Relaxed crystal structures

Mg20SiAs12 (Im-3), relaxed in HSE06:
{"group": "Im-3", "cell": {"a": 11.18}, "sites": [["Mg", "16f", 0.1391, 0.1391, 0.1391], ["Mg", "24g", 0, 0.1945, 0.3681], ["Si", "2a", 0, 0, 0], ["As", "24g", 0, 0.3311, 0.1729]]}

Li4Mg12Al4SiAs12 (I23), relaxed in HSE06:
{"group": "I23", "cell": {"a": 10.947}, "sites": [["As", "24f", 0.0101, 0.1699, 0.3263], ["Si", "2a", 0, 0, 0], ["Al", "8c", 0.1331, 0.1331, 0.1331], ["Li", "8c", 0.3605, 0.3605, 0.3605], ["Mg", "24f", -0.0113, 0.3631, 0.1862]]}

Li16Al4SiTe12 (I23), relaxed in HSE06:
{"group": "I23", "cell": {"a": 11.592}, "sites": [["Te", "24f", 0.0123, 0.177, 0.3182], ["Si", "2a", 0, 0, 0], ["Al", "8c", 0.1258, 0.1258, 0.1258], ["Li", "8c", 0.3556, 0.3556, 0.3556], ["Li", "24f", -0.0166, 0.3626, 0.1715]]}

Na12Li4Al4GeTe12 (I23), relaxed in HSE06:
{"group": "I23", "cell": {"a": 12.422}, "sites": [["Te", "24f", 0.0164, 0.17, 0.3025], ["Ge", "2a", 0, 0, 0], ["Al", "8c", 0.1212, 0.1212, 0.1212], ["Li", "8c", 0.3649, 0.3649, 0.3649], ["Na", "24f", -0.0228, 0.3683, 0.1742]]}

Na12Mg8GeTe12 (Im-3), relaxed in r2SCAN:
{"group": "Im-3", "cell": {"a": 12.5}, "sites": [["Na", "24g", 0, 0.1787, 0.3741], ["Mg", "16f", 0.13, 0.13, 0.13], ["Ge", "2a", 0, 0, 0], ["Te", "24g", 0, 0.3118, 0.1745]]}

Na16Ga4GeTe12 (I23), relaxed in r2SCAN:
{"group": "I23", "cell": {"a": 12.423}, "sites": [["Te", "24f", 0.0201, 0.1779, 0.3055], ["Ge", "2a", 0, 0, 0], ["Ga", "8c", 0.1159, 0.1159, 0.1159], ["Na", "8c", 0.2699, 0.2699, 0.2699], ["Na", "24f", -0.0145, 0.3691, 0.1624]]}

Na16In4GeTe12 (I23), relaxed in HSE06:
{"group": "I23", "cell": {"a": 12.626}, "sites": [["Te", "24f", 0.0178, 0.1818, 0.3143], ["Ge", "2a", 0, 0, 0], ["In", "8c", 0.1193, 0.1193, 0.1193], ["Na", "8c", 0.2752, 0.2752, 0.2752], ["Na", "24f", -0.0105, 0.3686, 0.1634]]}

Na16In4GeTe12 (I23), relaxed in r2SCAN:
{"group": "I23", "cell": {"a": 12.609}, "sites": [["Te", "24f", 0.0166, 0.1819, 0.3151], ["Ge", "2a", 0, 0, 0], ["In", "8c", 0.1194, 0.1194, 0.1194], ["Na", "8c", 0.2747, 0.2747, 0.2747], ["Na", "24f", -0.0094, 0.3693, 0.1638]]}

Na16In4SnTe12 (I23), relaxed in HSE06:
{"group": "I23", "cell": {"a": 12.703}, "sites": [["Te", "24f", 0.0191, 0.1846, 0.3167], ["Sn", "2a", 0, 0, 0], ["In", "8c", 0.1255, 0.1255, 0.1255], ["Na", "8c", 0.2793, 0.2793, 0.2793], ["Na", "24f", -0.0101, 0.3683, 0.1616]]}

K4Na12In4GeTe12 (I23), relaxed in r2SCAN:
{"group": "I23", "cell": {"a": 12.888}, "sites": [["Te", "24f", 0.0235, 0.1761, 0.3156], ["Ge", "2a", 0, 0, 0], ["In", "8c", 0.1183, 0.1183, 0.1183], ["K", "8c", 0.2766, 0.2766, 0.2766], ["Na", "24f", -0.009, 0.3669, 0.1683]]}

Na4Li12In4GeTe12 (I23), relaxed in HSE06:
{"group": "I23", "cell": {"a": 11.962}, "sites": [["Te", "24f", 0.0167, 0.1814, 0.3285], ["Ge", "2a", 0, 0, 0], ["In", "8c", 0.1235, 0.1235, 0.1235], ["Na", "8c", 0.2801, 0.2801, 0.2801], ["Li", "24f", -0.0051, 0.363, 0.1695]]}

Na16In4SiTe12 (I23), relaxed in HSE06:
{"group": "I23", "cell": {"a": 12.608}, "sites": [["Te", "24f", 0.0175, 0.1811, 0.3136], ["Si", "2a", 0, 0, 0], ["In", "8c", 0.1179, 0.1179, 0.1179], ["Na", "8c", 0.2742, 0.2742, 0.2742], ["Na", "24f", -0.0106, 0.3687, 0.1638]]}

Na12Li4In4GeTe12 (I23), relaxed in HSE06:
{"group": "I23", "cell": {"a": 12.526}, "sites": [["Te", "24f", 0.0055, 0.1759, 0.3124], ["Ge", "2a", 0, 0, 0], ["In", "8c", 0.1223, 0.1223, 0.1223], ["Li", "8c", 0.3373, 0.3373, 0.3373], ["Na", "24f", -0.0053, 0.3717, 0.174]]}

Na12Sr4Cd4GeTe12 (I23), relaxed in r2SCAN:
{"group": "I23", "cell": {"a": 12.76}, "sites": [["Te", "24f", 0.0168, 0.1925, 0.3181], ["Ge", "2a", 0, 0, 0], ["Cd", "8c", 0.1141, 0.1141, 0.1141], ["Sr", "8c", 0.2723, 0.2723, 0.2723], ["Na", "24f", 0.0028, 0.3734, 0.1577]]}

Na16PtSn4Te12 (I23), relaxed in HSE06:
{"group": "I23", "cell": {"a": 12.692}, "sites": [["Te", "24f", 0.0218, 0.1857, 0.3157], ["Pt", "2a", 0, 0, 0], ["Sn", "8c", 0.1151, 0.1151, 0.1151], ["Na", "8c", 0.2749, 0.2749, 0.2749], ["Na", "24f", -0.0121, 0.3675, 0.1597]]}

Na16Tl4GeTe12 (I23), relaxed in HSE06:
{"group": "I23", "cell": {"a": 12.68}, "sites": [["Te", "24f", 0.0148, 0.183, 0.3176], ["Ge", "2a", 0, 0, 0], ["Tl", "8c", 0.1203, 0.1203, 0.1203], ["Na", "8c", 0.275, 0.275, 0.275], ["Na", "24f", -0.0085, 0.3682, 0.1634]]}
